Relaxed surfaces of W3Ni3C (Fd-3m)

Miller indices refer to the conventional cell with roughly a = 11.1 Å. A slab's termination, or an adsorbate's site, needn't be the most stable one. Unless it was free, the lattice is the bulk crystal's, which may come from another functional.

A (211) slab (20 C, 60 Ni and 60 W atoms), relaxed in r2SCAN with the first 52 atoms held:
140
Lattice="7.7842 0 0 0 19.0673 0 0 0 25.9755" pbc="T T F"
W 4.208 1.053 10.923
W 7.468 1.053 10.923
W 4.208 15.353 10.923
W 7.468 15.353 10.923
Ni 4.525 7.686 11.106
Ni 7.151 7.686 11.106
Ni 1.946 14.042 11.134
W 1.946 2.642 11.499
W 1.946 7.409 11.499
Ni 1.946 0 11.864
C 5.838 0 11.864
Ni 5.838 5.542 11.864
C 1.946 9.534 11.864
Ni 5.838 9.534 11.864
Ni 5.838 13.525 11.864
W 1.946 11.659 12.23
W 1.946 16.426 12.23
Ni 1.946 5.025 12.595
Ni 4.525 11.381 12.622
Ni 7.151 11.381 12.622
W 4.208 3.714 12.805
W 7.468 3.714 12.805
W 4.208 18.015 12.805
W 7.468 18.015 12.805
Ni 0 6.356 12.988
Ni 3.892 6.356 12.988
C 0 15.889 12.988
C 3.892 15.889 12.988
W 0.316 8.998 13.17
W 3.576 8.998 13.17
W 0.316 13.764 13.17
W 3.576 13.764 13.17
Ni 0.633 1.331 13.353
Ni 3.259 1.331 13.353
Ni 5.838 7.686 13.381
W 5.838 1.053 13.746
W 5.838 15.353 13.746
Ni 1.946 3.178 14.111
C 5.838 3.178 14.111
Ni 1.946 7.17 14.111
C 1.946 12.712 14.111
Ni 5.838 12.712 14.111
Ni 1.946 18.253 14.111
W 5.838 5.303 14.477
W 5.838 10.07 14.477
Ni 5.838 17.737 14.842
Ni 0.633 5.025 14.87
Ni 3.259 5.025 14.87
W 0.316 11.659 15.052
W 3.576 11.659 15.052
W 0.316 16.426 15.052
W 3.576 16.426 15.052
Ni 5.838 18.141 7.523
C 1.946 3.046 7.612
Ni 5.838 3.257 7.557
Ni 4.517 5.154 8.117
Ni 7.159 5.154 8.117
W 1.946 5.014 8.217
C 4.017 9.529 8.256
C 7.659 9.529 8.256
W 1.946 9.834 8.26
Ni 1.946 17.787 8.258
Ni 3.934 0.042 8.515
Ni 7.742 0.042 8.515
W 4.392 11.586 8.487
W 7.284 11.586 8.487
W 4.176 16.418 8.475
W 7.5 16.418 8.475
W 0.334 2.775 8.728
W 3.559 2.775 8.728
Ni 0.591 14.031 8.81
Ni 3.301 14.031 8.81
Ni 5.838 1.32 8.869
W 0.487 7.593 8.851
W 3.405 7.593 8.851
W 5.838 9.131 9.157
Ni 1.946 12.046 9.337
W 5.838 13.749 9.327
Ni 5.838 6.555 9.448
Ni 1.946 0.811 9.584
Ni 1.946 15.873 9.572
C 5.838 15.87 9.572
C 1.946 6.341 9.729
W 5.838 3.779 9.954
W 5.838 17.982 10.003
Ni 0.653 17.748 10.367
Ni 3.239 17.748 10.367
W 0.309 5.236 10.534
W 3.583 5.236 10.534
W 0.418 10.037 10.477
W 3.474 10.037 10.477
Ni 5.838 11.396 10.477
Ni 0.051 12.689 10.732
Ni 3.841 12.689 10.732
C 3.929 3.134 10.766
C 7.748 3.134 10.766
C 0.053 9.54 15.178
C 3.84 9.54 15.178
Ni 0.021 19.058 15.258
Ni 3.871 19.058 15.258
W 4.171 7.423 15.404
W 7.506 7.423 15.404
W 4.26 2.68 15.468
W 7.417 2.68 15.468
Ni 4.537 14.027 15.607
Ni 7.14 14.027 15.607
Ni 1.946 1.364 15.653
W 1.946 13.784 15.987
W 1.946 8.963 16.087
Ni 5.838 0.742 16.33
C 5.838 6.414 16.274
Ni 5.838 11.941 16.401
C 1.946 15.897 16.38
Ni 5.838 15.883 16.378
Ni 1.946 6.233 16.502
W 1.946 3.714 16.75
W 1.946 17.996 16.734
W 4.379 5.159 17.13
W 7.297 5.159 17.13
W 4.428 9.918 17.063
W 7.248 9.918 17.063
Ni 1.946 11.265 17.167
Ni 4.579 17.754 17.184
Ni 7.098 17.754 17.184
Ni 0.059 12.621 17.449
Ni 3.833 12.621 17.449
W 0.271 15.381 17.487
W 3.621 15.381 17.487
W 0.207 1.125 17.653
W 3.685 1.125 17.653
W 5.838 2.951 17.739
C 0.146 3.22 17.693
C 3.746 3.22 17.693
W 5.838 7.802 17.717
Ni 5.838 13.984 17.698
Ni 0.627 7.664 17.84
Ni 3.266 7.664 17.84
C 1.946 0.372 18.179
Ni 1.946 13.628 18.435
Ni 5.838 0.353 18.642
